Relaxed structures from a DFT study of the Σ5 (001) twist grain boundary in rock-salt HfN

They can include metastable forms and reference structures, such as a clean host or a free molecule. Learned potentials proposed many of the starting structures, and made any amorphous part.

One form of the boundary (58 Hf and 58 N atoms), relaxed in r2SCAN:
116
Lattice="7.1552 0 0.0027 0 7.1552 0.0017 -1.4376 -1.442 27.4161" pbc="T T T"
N 0 0 0
Hf 5.029 0.723 0.002
N 2.863 1.431 0.024
Hf 3.578 3.578 0
N 1.442 4.299 0.001
Hf 0.711 2.149 0.052
Hf 4.294 5.722 2.246
Hf -0.029 -0.012 2.275
N 5.007 0.716 2.273
Hf 2.874 1.408 2.278
N 0.715 2.148 2.301
Hf 5.715 2.89 2.276
N 3.576 3.579 2.272
Hf 1.452 4.309 2.275
N 6.439 5.01 2.254
N 2.147 6.44 2.274
Hf 0.711 2.149 4.432
N 4.294 5.724 4.362
Hf 5.054 0.733 4.536
Hf 3.53 3.564 4.536
N 1.451 4.311 4.55
Hf 6.458 4.96 4.545
Hf 2.123 6.491 4.536
N -0.026 -0.013 4.552
N 2.874 1.408 4.556
N 5.707 2.887 4.552
N 1.591 -0.212 6.892
Hf 3.32 0.934 6.933
N 5.507 1.269 6.886
N 3.073 3.027 6.888
Hf 5.261 3.363 6.927
N -0.165 4.509 6.889
Hf 1.93 4.756 6.931
Hf 6.653 6.696 6.931
Hf 1.421 0.031 9.141
Hf 5.752 1.442 9.139
Hf 2.832 2.856 9.144
Hf 0.007 4.264 9.137
N 3.588 0.708 9.18
N 4.995 3.59 9.182
N 2.152 5.026 9.183
Hf 4.291 5.725 9.219
N 6.431 6.43 9.18
N 0.713 2.145 9.283
N 1.437 -0.001 11.446
Hf 3.558 0.719 11.423
N 5.722 1.425 11.43
N 2.863 2.868 11.429
Hf 5.024 3.567 11.434
N -0.003 4.294 11.429
Hf 2.135 4.994 11.422
N 4.294 5.725 11.42
Hf 6.449 6.461 11.422
Hf 0.723 2.146 11.493
N -0.714 -0.718 13.709
Hf 1.431 -0.006 13.742
N 3.579 0.714 13.708
Hf 5.726 1.428 13.708
N 0.714 2.144 13.732
Hf 2.864 2.86 13.709
N 5.013 3.576 13.685
Hf 0.002 4.292 13.709
N 2.149 5.006 13.709
Hf 4.297 5.725 13.675
Hf 5.004 3.574 15.924
Hf -0.721 -0.742 15.995
N 1.433 -0.006 15.997
Hf 3.593 0.726 15.995
N 5.731 1.426 15.988
Hf 0.704 2.152 15.983
N 2.865 2.851 15.988
N 0.006 4.294 15.987
Hf 2.169 5.001 15.994
N 4.291 5.721 15.971
N 5.015 3.574 18.134
N -0.704 -0.71 18.237
Hf 1.436 -0.005 18.198
N 3.575 0.694 18.234
N 0.733 2.13 18.235
N 2.139 5.012 18.237
Hf 5.721 1.455 18.28
Hf 2.896 2.864 18.273
Hf -0.024 4.278 18.278
Hf 4.307 5.689 18.276
Hf -0.925 -0.976 20.486
Hf 3.798 0.963 20.486
N 5.893 1.211 20.528
Hf 0.467 2.357 20.49
N 2.654 2.693 20.529
N 0.221 4.451 20.531
Hf 2.408 4.786 20.484
N 4.137 5.932 20.525
Hf 3.604 -0.771 22.881
Hf -0.73 0.759 22.872
N 4.277 1.408 22.867
Hf 2.198 2.155 22.881
N 0.021 2.833 22.865
N 2.854 4.311 22.861
Hf 0.674 4.987 22.881
N 5.753 5.732 22.865
Hf 5.017 3.571 22.985
N 1.434 -0.005 23.055
N 3.581 -0.72 25.143
Hf 4.276 1.411 25.142
N 2.152 2.141 25.145
Hf 0.013 2.83 25.141
N 5.012 3.572 25.116
Hf 2.854 4.311 25.139
N 0.721 5.004 25.144
Hf 5.757 5.732 25.142
Hf 1.434 -0.003 25.171
N -0.711 0.71 25.163
N 4.286 1.421 27.416
Hf 5.017 3.57 27.365
N 2.865 4.288 27.393
Hf 0.699 4.997 27.415

One form of the boundary (114 Hf and 114 N atoms), relaxed in r2SCAN:
228
Lattice="7.1552 0 -0.0003 0 14.3103 -0.0014 -1.2875 1.4953 27.368" pbc="T T T"
Hf 3.578 0 0
N 1.428 0.72 0.023
Hf 6.43 1.434 -0.003
Hf 2.145 2.867 0.014
N 0.002 3.577 0.002
N 2.86 5.009 0
Hf 3.578 7.155 0
N 1.427 7.873 0.021
Hf 6.437 8.581 0.007
N 4.294 9.299 0
N 7.153 10.731 -0.002
N 2.867 12.163 0.009
Hf 0.724 12.873 0.003
Hf 2.145 10.017 0.054
N 6.437 1.434 2.24
Hf 5.722 6.443 2.224
Hf 5.713 13.597 2.221
Hf 1.419 0.708 2.273
Hf 4.301 2.135 2.273
N 2.144 2.869 2.287
Hf -0.013 3.602 2.288
N 5.007 4.293 2.255
Hf 2.891 5.009 2.291
N 0.727 5.719 2.277
N 3.582 7.158 2.281
Hf 1.423 7.867 2.277
N 6.447 8.592 2.287
Hf 4.307 9.287 2.296
N 2.148 10.023 2.305
Hf -0.006 10.758 2.29
N 5.001 11.445 2.273
Hf 2.88 12.169 2.292
N 0.717 12.877 2.291
N 3.578 14.318 2.275
N 5.739 6.429 4.428
N 5.712 13.572 4.398
N 1.429 0.721 4.54
Hf 6.436 1.398 4.47
N 4.281 2.155 4.523
Hf 2.131 2.844 4.51
N 0.016 3.581 4.506
N 2.873 4.991 4.522
N 1.46 7.881 4.525
N 4.293 9.321 4.534
Hf 2.145 10.033 4.498
N 0.009 10.744 4.545
Hf 5.034 4.28 4.584
Hf 0.698 5.726 4.574
Hf 3.625 7.15 4.564
Hf 6.451 8.564 4.582
Hf 5.012 11.493 4.581
N 2.848 12.18 4.553
Hf 0.68 12.911 4.607
Hf 3.592 14.334 4.577
Hf 4.72 1.816 6.832
Hf -0.123 3.787 6.763
N 4.882 4.008 6.835
Hf 3.176 5.225 6.76
N 0.991 5.518 6.829
N 3.385 7.326 6.815
Hf 1.201 7.633 6.77
N 6.65 8.83 6.826
Hf 4.54 9.048 6.784
Hf -0.232 11.032 6.823
N 4.822 11.232 6.824
Hf 3.117 12.448 6.837
N 0.921 12.793 6.825
N 3.307 14.58 6.827
Hf 1.142 0.61 6.857
Hf 3.134 0.676 9.113
N 5.08 1.58 9.094
Hf 4.384 3.695 9.135
N 3.629 5.738 9.138
N 0.808 7.172 9.14
N 5.027 8.651 9.142
Hf 0.049 9.208 9.14
Hf 4.411 10.884 9.114
N 6.552 11.302 9.118
Hf 1.246 12.371 9.117
N 3.423 12.807 9.104
N 0.937 14.509 9.112
N 6.553 4.311 9.167
Hf 1.465 5.065 9.169
Hf 2.967 7.867 9.158
Hf 0.053 2.145 9.254
N 2.283 2.905 9.317
Hf 5.798 6.452 9.291
N 2.188 10.005 9.303
Hf 5.095 1.419 11.344
Hf 6.487 11.525 11.35
Hf 3.67 12.916 11.323
Hf 0.753 14.347 11.349
N 2.935 0.734 11.408
N 0.094 2.18 11.431
Hf 2.25 2.87 11.418
N 4.377 3.593 11.427
Hf 6.539 4.304 11.434
N 1.514 5.029 11.432
Hf 3.649 5.725 11.426
N 5.794 6.472 11.414
Hf 0.791 7.2 11.426
N 2.931 7.909 11.422
Hf 5.054 8.647 11.402
N 0.062 9.347 11.426
Hf 2.197 10.074 11.383
N 4.339 10.771 11.391
N 1.496 12.204 11.401
N 5.785 13.622 11.496
Hf 0.066 2.159 13.643
Hf 5.799 6.469 13.642
N 6.507 11.487 13.645
N 3.635 12.92 13.627
Hf 2.933 0.746 13.684
N 5.079 1.458 13.687
N 2.231 2.883 13.741
Hf 4.395 3.596 13.712
N -0.64 4.316 13.723
Hf 1.502 5.015 13.704
N 3.655 5.748 13.689
N 0.789 7.182 13.699
Hf 2.933 7.901 13.684
N 5.078 8.621 13.669
Hf 0.067 9.334 13.726
N 2.212 10.055 13.679
Hf 4.365 10.788 13.664
Hf 1.472 12.207 13.656
Hf 5.8 13.644 13.725
N 0.787 14.345 13.681
N 0.082 2.181 15.872
N 5.804 6.456 15.942
N 2.936 7.894 15.946
Hf 5.076 8.603 15.942
Hf 2.218 10.078 15.942
N 4.353 10.774 15.936
Hf -0.672 11.499 15.934
N 1.49 12.21 15.941
Hf 3.617 12.933 15.95
N 5.773 13.623 15.937
Hf 5.113 1.456 16.019
Hf 2.197 2.887 16.045
N 4.371 3.599 15.967
Hf -0.62 4.278 16.018
N 1.528 5.032 15.977
Hf 3.669 5.729 15.986
Hf 0.812 7.156 15.966
N 0.073 9.331 15.954
Hf 0.772 14.384 16.024
N 2.932 15.069 15.96
N 3.679 5.798 18.065
Hf 0.069 9.351 18.077
N 3.584 12.898 18.051
Hf 5.814 13.658 18.114
N -0.685 4.501 18.25
Hf 5.817 6.595 18.228
N 0.839 7.152 18.226
Hf 2.899 7.936 18.21
N 5.058 8.631 18.228
N 2.238 10.065 18.23
Hf 4.402 10.738 18.199
N -0.687 11.492 18.201
Hf 1.483 12.108 18.233
N 4.929 1.294 18.256
N 2.443 2.996 18.264
Hf 4.621 3.432 18.251
Hf 1.456 4.919 18.254
N 0.786 14.223 18.274
Hf 2.733 15.127 18.255
N 2.56 1.223 20.541
N 4.946 3.01 20.543
Hf 2.749 3.355 20.531
N 1.045 4.571 20.544
Hf 6.098 4.771 20.545
N -0.784 6.973 20.542
N 4.876 10.285 20.539
N 0.984 11.795 20.533
Hf 1.146 13.987 20.536
Hf 4.724 15.193 20.511
Hf 1.326 6.755 20.584
Hf 4.665 8.17 20.598
N 2.481 8.477 20.553
Hf 2.691 10.578 20.608
Hf 5.989 12.016 20.606
Hf 2.275 1.469 22.791
Hf 5.187 2.892 22.761
N 3.019 3.623 22.815
Hf 0.854 4.31 22.787
N 5.858 5.059 22.823
N 1.574 6.482 22.834
Hf -0.584 7.239 22.786
N 4.407 7.922 22.843
Hf 2.241 8.653 22.804
Hf 5.168 10.077 22.794
N 2.994 10.812 22.846
Hf 0.832 11.523 22.784
N 1.586 13.648 22.845
N 4.438 15.082 22.828
Hf 3.722 5.77 22.87
N 0.128 9.374 22.94
N 5.85 12.222 22.863
Hf 3.735 12.959 22.858
Hf -0.569 14.405 22.898
N 0.155 2.231 22.971
N 2.289 1.485 25.093
Hf 0.153 2.205 25.147
N 5.149 2.926 25.077
Hf 2.986 3.634 25.076
N 0.865 4.358 25.095
Hf 5.873 5.045 25.078
N 3.718 5.78 25.063
Hf 1.559 6.516 25.072
N -0.58 7.211 25.081
Hf 4.443 7.936 25.091
N 2.284 8.645 25.087
Hf 0.144 9.36 25.144
N 5.14 10.084 25.092
Hf 2.976 10.793 25.077
N 0.86 11.51 25.113
Hf 5.88 12.201 25.08
N 3.723 12.934 25.081
Hf 1.566 13.668 25.095
N -0.571 14.369 25.128
Hf 4.447 15.095 25.095
Hf 3.721 5.786 27.314
N 4.439 7.93 27.347
N 4.438 15.083 27.345
N 3 3.64 27.359
Hf -0.571 7.222 27.361
Hf 3.722 12.936 27.355

One form of the boundary (124 Hf and 124 N atoms), relaxed in r2SCAN:
248
Lattice="14.3103 0 -0.0033 0 7.1552 -0.0009 3.1792 2.4656 29.6254" pbc="T T T"
Hf 6.07 0.355 1.121
Hf 13.242 0.356 1.125
N 11.096 1.082 1.143
Hf 1.783 1.783 1.115
Hf 8.955 1.803 1.112
N 6.793 2.502 1.125
Hf 4.638 3.219 1.143
N 2.495 3.926 1.108
N 9.666 3.943 1.123
Hf 7.516 4.64 1.119
Hf 0.361 4.652 1.129
N 5.359 5.364 1.132
N 12.527 5.368 1.149
Hf 3.201 6.074 1.106
Hf 10.386 6.09 1.121
N 1.071 6.798 1.138
N 8.229 6.801 1.103
N 3.927 1.065 1.151
N 13.956 2.507 1.157
Hf 11.816 3.228 1.16
Hf 8.233 6.805 3.346
N 6.069 0.354 3.357
N 13.247 0.366 3.436
Hf 3.897 1.058 3.435
Hf 11.069 1.062 3.398
N 1.787 1.788 3.429
N 8.953 1.808 3.397
Hf 6.802 2.491 3.381
N 11.808 3.233 3.446
Hf 2.485 3.95 3.382
Hf 9.647 3.977 3.398
N 7.504 4.659 3.388
Hf 5.362 5.372 3.385
Hf 12.557 5.398 3.421
N 3.214 6.06 3.425
N 10.387 6.087 3.414
Hf 1.074 6.776 3.422
Hf 13.976 2.495 3.451
N 4.637 3.203 3.453
N 14.663 4.647 3.483
N 8.253 6.811 5.466
N 3.908 1.026 5.645
N 6.806 2.488 5.644
Hf 4.668 3.215 5.642
Hf 11.801 3.238 5.584
N 2.501 3.944 5.601
Hf 7.446 4.655 5.633
N 1.134 6.756 5.589
Hf 6.102 7.535 5.562
N 11.03 1.101 5.655
Hf 8.936 1.842 5.676
N 13.971 2.525 5.706
N 9.637 3.966 5.666
N 5.359 5.372 5.656
N 12.524 5.392 5.673
Hf 10.343 6.065 5.695
Hf 13.194 7.581 5.72
Hf 1.816 1.788 5.753
Hf 3.239 5.984 5.847
Hf 14.646 4.651 5.883
Hf 3.738 0.941 7.888
Hf 10.451 0.714 8.049
N 12.511 1.04 8.038
Hf 6.949 2.04 7.993
N 2.044 2.08 7.961
Hf 14.255 2.222 8.002
N 9.133 2.314 7.973
N 6.848 4.175 8.001
N 14.02 4.281 8.007
Hf 9.041 4.448 8.034
N 10.713 5.699 7.976
N 3.667 5.954 7.981
Hf 5.829 5.961 8.021
Hf 12.82 5.944 8.052
Hf 2.321 2.675 10.079
Hf 3.682 5.54 10.096
Hf 12.349 1.263 10.241
Hf 6.569 4.074 10.24
Hf 13.792 4.114 10.223
Hf 10.894 5.464 10.242
N 7.301 1.935 10.286
N 14.499 1.965 10.26
Hf 9.457 2.612 10.251
N 1.621 4.822 10.34
N 8.733 4.785 10.287
N 5.857 6.198 10.302
N 13.058 6.247 10.283
Hf 8.002 6.939 10.311
Hf 15.24 6.954 10.338
N 10.182 7.628 10.272
N 3.042 7.695 10.295
Hf 5.185 1.24 10.382
N 11.624 3.355 10.381
N 4.401 3.453 10.397
N 12.339 1.22 12.533
Hf 7.297 1.948 12.545
Hf 14.47 1.975 12.506
N 2.306 2.659 12.509
N 9.464 2.653 12.547
N 6.589 4.091 12.542
N 13.763 4.101 12.52
Hf 8.763 4.79 12.517
N 3.725 5.54 12.526
N 10.886 5.516 12.53
Hf 5.865 6.222 12.541
Hf 13.035 6.211 12.504
N 8.027 6.939 12.525
N 15.18 6.964 12.488
Hf 10.174 7.678 12.518
N 5.153 1.245 12.588
Hf 4.425 3.384 12.565
Hf 11.613 3.37 12.572
Hf 1.619 4.8 12.591
Hf 3.034 7.697 12.553
Hf 12.318 1.233 14.809
N 14.468 1.942 14.794
N 7.306 1.951 14.826
Hf 9.446 2.662 14.835
N 4.451 3.381 14.844
N 11.606 3.375 14.822
Hf 6.593 4.1 14.825
Hf 13.764 4.094 14.797
N 8.741 4.809 14.813
N 15.897 4.809 14.81
Hf 3.719 5.524 14.829
Hf 10.89 5.517 14.801
N 5.877 6.242 14.804
N 13.032 6.236 14.783
Hf 15.188 6.949 14.769
Hf 8.037 6.955 14.791
N 3.015 7.675 14.832
N 10.176 7.666 14.8
Hf 5.164 8.384 14.817
Hf 2.295 2.668 14.858
Hf 15.864 4.818 17.036
N 12.329 8.372 17.038
Hf 7.309 1.939 17.109
Hf 14.449 1.92 17.073
N 2.303 2.653 17.138
N 9.456 2.679 17.101
Hf 4.448 3.407 17.123
Hf 11.618 3.395 17.085
N 6.597 4.101 17.097
N 13.757 4.077 17.101
Hf 8.72 4.827 17.109
N 3.72 5.516 17.106
N 10.894 5.526 17.085
Hf 5.87 6.247 17.054
Hf 13.058 6.233 17.062
N 8.019 6.964 17.079
N 15.177 6.958 17.117
Hf 3.013 7.642 17.12
Hf 10.186 7.669 17.081
N 5.144 8.397 17.093
N 13.081 6.164 19.229
N 5.859 6.262 19.245
Hf 12.298 8.377 19.244
N 14.441 1.922 19.331
Hf 2.243 2.663 19.289
Hf 9.481 2.678 19.315
N 4.424 3.37 19.343
N 11.626 3.419 19.324
N 8.75 4.832 19.34
N 15.862 4.795 19.286
N 10.182 7.682 19.34
N 7.301 1.989 19.354
Hf 6.589 4.153 19.384
Hf 3.691 5.503 19.403
Hf 10.913 5.543 19.386
Hf 8.026 7.005 19.376
N 2.984 7.653 19.366
Hf 5.134 8.354 19.385
Hf 13.801 4.077 19.53
Hf 15.162 6.942 19.547
Hf 4.663 3.673 21.575
Hf 11.654 3.656 21.605
N 13.816 3.663 21.645
Hf 8.442 5.17 21.592
N 3.463 5.337 21.62
N 10.635 5.442 21.626
Hf 3.228 7.396 21.624
Hf 10.534 7.577 21.633
N 4.971 8.577 21.589
Hf 7.031 8.903 21.577
N 6.77 3.918 21.65
N 8.35 7.303 21.653
N 15.439 7.538 21.665
Hf 13.745 8.676 21.739
Hf 2.837 4.966 23.743
Hf 14.244 3.633 23.779
Hf 4.289 2.037 23.906
Hf 7.14 3.552 23.932
N 3.511 7.092 23.921
Hf 15.667 7.829 23.873
N 16.349 2.861 24.037
N 4.958 4.225 23.953
N 12.124 4.245 23.97
Hf 10.037 4.962 23.994
N 7.846 5.652 23.961
N 14.981 5.673 24.026
Hf 5.682 6.379 24.042
Hf 12.815 6.402 23.984
N 10.677 7.129 23.982
Hf 8.547 7.776 23.951
N 6.453 8.516 23.971
N 13.575 8.592 23.981
Hf 11.381 2.082 24.065
N 9.23 2.806 24.161
N 2.82 4.971 26.143
Hf 16.409 2.841 26.204
N 7.096 3.53 26.212
N 14.269 3.557 26.202
Hf 4.925 4.219 26.205
Hf 12.121 4.246 26.241
N 9.979 4.958 26.238
Hf 7.836 5.64 26.229
Hf 14.998 5.667 26.245
N 5.675 6.384 26.181
N 12.846 6.414 26.173
Hf 3.507 7.123 26.175
Hf 10.681 7.126 26.245
N 8.53 7.809 26.229
N 15.696 7.829 26.198
Hf 6.413 8.555 26.228
Hf 13.586 8.559 26.192
N 4.236 9.251 26.19
Hf 9.25 2.813 26.281
N 11.414 9.263 26.269
N 9.253 2.816 28.523
N 16.411 2.819 28.488
Hf 7.097 3.527 28.505
Hf 14.282 3.543 28.52
N 4.955 4.249 28.477
N 12.124 4.254 28.495
Hf 9.967 4.978 28.508
Hf 17.122 4.966 28.498
N 7.817 5.675 28.503
N 14.987 5.691 28.519
Hf 5.667 6.39 28.467
Hf 12.845 6.398 28.483
N 3.527 7.11 28.469
N 10.69 7.115 28.501
Hf 8.528 7.814 28.514
Hf 15.7 7.834 28.511
N 6.387 8.535 28.483
N 13.556 8.552 28.476
Hf 4.241 9.261 28.502
Hf 11.413 9.262 28.506

One form of the boundary (56 Hf and 56 N atoms), relaxed in r2SCAN:
112
Lattice="7.1552 0 -0.0015 0 7.1552 -0.0012 -1.1298 -1.3027 27.3369" pbc="T T T"
Hf 6.075 0.368 1.122
N 3.941 1.072 1.123
N 6.795 2.502 1.092
Hf 4.656 3.198 1.141
N 5.359 5.369 1.132
Hf 1.779 1.794 1.18
N 2.508 3.94 1.157
Hf 0.348 4.665 1.179
Hf 3.25 6.083 1.183
N 1.079 6.8 1.161
N 6.078 0.322 3.265
Hf 3.962 1.098 3.449
N 1.795 1.79 3.419
Hf 6.812 2.49 3.351
N 4.641 3.231 3.392
Hf 2.489 3.929 3.397
N 0.373 4.671 3.395
N 3.227 6.09 3.414
Hf 5.38 5.363 3.473
Hf 1.051 6.814 3.475
N 3.691 1.357 5.691
Hf 1.527 1.653 5.704
Hf 5.111 2.891 5.697
Hf 0.221 4.899 5.671
N 5.217 5.088 5.715
Hf 3.535 6.366 5.686
N 1.334 6.668 5.706
N 1.365 1.251 7.982
Hf 3.537 1.79 7.966
N 5.486 2.689 7.961
Hf 4.838 4.851 7.953
N -0.154 5.259 8.014
Hf 1.697 6.297 7.964
N 3.86 6.769 7.983
Hf 0.485 3.179 8.103
N 2.706 3.965 8.167
Hf 4.106 -0.287 10.196
Hf 1.192 1.126 10.24
Hf 5.52 2.524 10.201
Hf 2.666 4.003 10.234
Hf -0.229 5.471 10.227
N 3.363 1.85 10.256
N 0.511 3.299 10.289
N 4.801 4.709 10.253
N 1.934 6.134 10.26
N 6.22 0.419 10.35
N 4.071 -0.291 12.502
N 1.228 1.145 12.523
Hf 3.392 1.838 12.529
N 5.509 2.566 12.521
Hf 0.496 3.261 12.519
Hf 4.803 4.743 12.538
N -0.214 5.424 12.492
Hf 1.911 6.157 12.535
Hf 6.228 0.416 12.573
N 2.661 3.993 12.551
Hf 4.109 -0.309 14.801
N 6.233 0.424 14.844
Hf 1.217 1.105 14.799
N 3.359 1.855 14.785
Hf 5.523 2.587 14.817
N 0.511 3.282 14.816
Hf 2.627 4.01 14.807
N 4.791 4.704 14.814
Hf -0.209 5.432 14.764
N 1.948 6.139 14.835
N 5.509 2.549 17.048
N -0.201 5.429 16.986
N 4.086 -0.286 17.076
Hf 6.249 0.377 17.11
N 1.219 1.139 17.084
Hf 3.353 1.845 17.103
Hf 0.5 3.324 17.136
N 2.656 3.998 17.081
Hf 4.827 4.722 17.096
Hf 1.914 6.135 17.141
N 3.313 1.883 19.169
Hf 5.534 2.669 19.233
N 6.173 0.589 19.323
N 2.159 -0.921 19.353
Hf 4.323 -0.449 19.372
Hf 1.182 0.997 19.384
N 0.533 3.159 19.375
Hf 2.483 4.058 19.371
N 4.655 4.597 19.355
N 4.686 -0.82 21.63
N 0.803 0.76 21.621
Hf 0.909 2.957 21.639
Hf 4.493 4.195 21.632
N 2.329 4.491 21.645
Hf 2.485 -0.518 21.65
Hf 5.798 0.949 21.666
Hf 4.969 -0.965 23.861
N 2.792 -0.242 23.923
Hf 0.64 0.485 23.864
N 5.647 1.177 23.942
Hf 3.531 1.919 23.94
N 1.379 2.617 23.945
N 4.225 4.058 23.918
Hf 2.058 4.75 23.888
Hf -0.792 3.358 23.986
N -0.058 5.526 24.072
N 4.941 -0.952 26.175
Hf 2.77 -0.235 26.154
N 0.66 0.479 26.205
Hf 5.672 1.183 26.157
N 3.511 1.908 26.179
Hf 1.363 2.65 26.195
N -0.775 3.346 26.244
Hf 4.241 4.054 26.157
N 2.078 4.776 26.213
Hf -0.055 5.48 26.214

One form of the boundary (61 Hf and 61 N atoms), relaxed in r2SCAN:
122
Lattice="7.1552 0 -0.0003 0 7.1552 0.0005 -2.8071 1.3592 29.5247" pbc="T T T"
N 3.935 1.075 1.123
Hf 1.786 1.79 1.133
N 6.793 2.504 1.132
Hf 4.648 3.216 1.121
N 2.507 3.938 1.125
Hf 0.357 4.645 1.124
N 5.366 5.369 1.142
Hf 3.218 6.089 1.111
N 1.073 6.799 1.127
Hf 6.088 0.364 1.154
Hf 3.92 1.097 3.367
Hf 6.81 2.52 3.399
N 4.656 3.216 3.424
Hf 2.504 3.923 3.397
N 0.357 4.656 3.371
Hf 5.342 5.367 3.441
N 3.223 6.09 3.408
Hf 1.093 6.807 3.423
N 6.077 0.356 3.456
N 1.781 1.797 3.47
Hf 6.076 0.395 5.635
N 3.925 1.103 5.596
N 2.556 3.902 5.56
Hf 0.365 4.695 5.585
N 5.324 5.36 5.643
N -0.359 2.541 5.651
Hf 3.217 6.12 5.716
N 1.08 6.804 5.671
Hf 4.629 3.168 5.812
Hf 1.769 1.783 5.851
N 4.992 3.166 7.945
Hf 5.015 5.306 7.881
N 3.298 6.41 7.933
Hf 1.203 6.525 7.944
N 1.065 1.468 7.961
Hf -0.025 3.197 8.013
Hf 3.601 7.098 10.047
Hf 4.984 2.802 10.075
Hf 0.776 1.389 10.17
N 4.356 4.968 10.238
N 1.468 6.41 10.224
N 5.715 0.729 10.323
N 2.92 2.105 10.296
N 0.02 3.498 10.253
Hf 2.207 4.25 10.259
Hf -0.643 5.699 10.311
N 3.612 7.112 12.427
Hf 5.735 0.68 12.495
N 0.749 1.4 12.485
Hf 2.906 2.096 12.523
N 5.026 2.832 12.476
Hf 0.028 3.519 12.456
N 2.174 4.251 12.451
Hf 4.335 4.983 12.485
N -0.69 5.686 12.518
Hf 1.464 6.423 12.482
N 1.455 6.401 14.745
N -1.404 0.681 14.762
Hf 0.75 1.39 14.769
N 2.892 2.115 14.779
Hf 5.043 2.819 14.774
N 0.026 3.547 14.755
Hf 2.173 4.258 14.762
N 4.321 4.969 14.769
Hf -0.696 5.698 14.751
Hf 3.597 7.127 14.756
Hf 2.883 2.094 17.042
N 5.037 2.831 17.007
Hf 0.011 3.533 17.04
N -0.679 5.684 17.049
Hf 1.441 6.42 17.001
N 3.598 7.116 17.04
Hf -1.389 7.836 17.029
N 0.735 1.405 17.097
N 2.173 4.266 17.073
Hf 4.319 4.998 17.068
Hf 4.99 2.817 19.213
N 1.427 6.412 19.228
N -1.368 7.787 19.202
N 2.879 2.106 19.3
N -0.009 3.549 19.286
Hf 2.14 4.267 19.265
N 4.327 5.018 19.271
Hf -0.637 5.714 19.449
Hf 3.571 7.128 19.355
Hf 0.745 1.418 19.477
Hf 4.372 5.32 21.511
Hf 3.144 1.991 21.58
N 1.049 2.106 21.591
Hf -0.668 3.211 21.643
N -0.646 5.35 21.579
N 3.282 7.049 21.564
Hf -0.282 5.348 23.712
Hf 2.578 6.733 23.674
Hf 1.13 2.397 23.809
N 3.267 1.713 23.854
N -0.977 3.157 23.881
Hf 3.982 3.822 23.94
N 4.706 5.975 23.873
N 0.422 7.413 23.928
Hf -1.729 8.122 23.89
N 1.791 4.615 23.964
Hf 3.253 1.71 26.102
N 1.124 2.427 26.116
Hf -0.995 3.149 26.083
Hf 1.843 4.593 26.127
N -0.309 5.301 26.101
Hf -2.463 5.997 26.126
N 2.566 6.72 26.055
N -1.73 8.161 26.068
N 3.989 3.861 26.153
Hf 0.427 7.419 26.158
N 3.274 1.718 28.397
Hf 1.129 2.427 28.413
N -1.019 3.148 28.383
Hf 3.99 3.871 28.401
N 1.84 4.578 28.399
Hf -0.301 5.301 28.403
N -2.446 6.013 28.392
Hf 2.56 6.727 28.392
N 0.412 7.442 28.402
Hf -1.741 8.153 28.37

One form of the boundary (60 Hf and 60 N atoms), relaxed in r2SCAN:
120
Lattice="7.1552 0 0.0018 0 7.1552 0.0018 4.2894 -2.8658 28.6358" pbc="T T T"
N 2.504 0.358 1.097
N 5.369 1.788 1.096
Hf 3.217 2.506 1.097
N 1.072 3.219 1.095
N 3.935 4.654 1.131
N 6.799 6.084 1.115
Hf 0.368 1.071 1.17
Hf 6.075 3.936 1.163
Hf 1.785 5.36 1.161
Hf 4.655 6.808 1.161
Hf 2.524 0.399 3.388
N 7.513 1.081 3.435
Hf 5.34 1.806 3.391
N 3.221 2.508 3.425
Hf 1.098 3.2 3.387
N 6.082 3.933 3.435
Hf 3.917 4.622 3.386
N 1.796 5.371 3.433
Hf 6.802 6.086 3.428
N 4.647 6.8 3.436
Hf 4.621 -0.324 5.612
N 2.509 0.374 5.612
Hf 7.548 1.103 5.61
N 5.349 1.797 5.608
N 1.09 3.223 5.604
Hf 6.049 3.915 5.612
N 3.936 4.642 5.612
Hf 1.814 5.336 5.614
N 6.799 6.084 5.916
Hf 3.219 2.513 6.141
Hf 6.79 6.084 8.177
N 3.22 2.504 8.402
N 1.774 -0.36 8.706
Hf 3.967 0.334 8.704
N 6.08 1.059 8.713
Hf 8.2 1.755 8.708
Hf 5.389 3.255 8.705
N 7.507 3.954 8.71
Hf 2.472 4.683 8.706
N 4.661 5.368 8.706
N 6.796 -1.073 10.893
Hf 1.749 -0.375 10.928
N 3.933 0.353 10.885
Hf 6.103 1.05 10.93
N 8.222 1.79 10.884
Hf 3.217 2.502 10.89
N 5.371 3.222 10.883
Hf 7.498 3.964 10.927
N 2.504 4.656 10.882
Hf 4.682 5.386 10.931
Hf 8.232 1.78 13.147
Hf 6.797 -1.069 13.221
N 8.946 -0.355 13.22
Hf 3.943 0.363 13.157
N 6.084 1.076 13.223
N 3.219 2.505 13.203
Hf 5.368 3.228 13.155
N 7.515 3.934 13.222
Hf 2.495 4.648 13.157
N 4.649 5.368 13.187
N 6.803 -1.072 15.448
N 3.936 0.362 15.413
N 8.232 1.792 15.433
N 5.367 3.22 15.413
N 2.506 4.652 15.415
Hf 4.654 5.365 15.415
Hf 8.957 -0.352 15.479
Hf 6.084 1.068 15.481
Hf 3.219 2.516 15.488
Hf 7.508 3.933 15.478
Hf 6.77 -1.09 17.704
Hf 3.954 0.333 17.709
Hf 8.235 1.795 17.746
Hf 5.348 3.246 17.705
Hf 9.703 4.672 17.707
N 4.656 5.369 17.743
N 8.948 -0.36 17.753
N 6.081 1.075 17.753
N 3.229 2.506 17.751
N 7.519 3.944 17.751
N 6.79 -1.071 19.93
Hf 8.979 -0.386 19.93
N 3.945 0.342 19.926
Hf 6.063 1.042 19.93
Hf 3.252 2.541 19.927
N 5.372 3.238 19.922
Hf 7.484 3.962 19.932
N 9.677 4.657 19.93
N 8.232 1.792 20.234
Hf 4.661 -1.787 20.459
Hf 8.232 1.783 22.494
N 4.652 -1.787 22.719
Hf 9.638 -1.039 23.021
N 7.516 -0.346 23.024
Hf 5.403 0.382 23.023
N 10.362 1.073 23.031
N 6.102 2.5 23.028
Hf 3.903 3.193 23.026
N 8.943 3.922 23.024
Hf 6.831 4.62 23.024
N 6.805 -2.503 25.2
Hf 4.65 -1.79 25.208
N 9.656 -1.074 25.202
Hf 7.535 -0.325 25.249
N 5.37 0.364 25.2
Hf 10.354 1.096 25.248
N 8.231 1.789 25.21
Hf 6.112 2.491 25.245
N 3.939 3.215 25.2
Hf 8.928 3.897 25.248
Hf 6.797 -2.512 27.474
N 4.653 -1.788 27.521
Hf 9.667 -1.064 27.475
N 7.516 -0.358 27.505
Hf 5.376 0.361 27.472
N 10.379 1.077 27.54
Hf 8.235 1.79 27.538
N 6.083 2.508 27.54
Hf 11.083 3.225 27.465
N 8.948 3.939 27.538
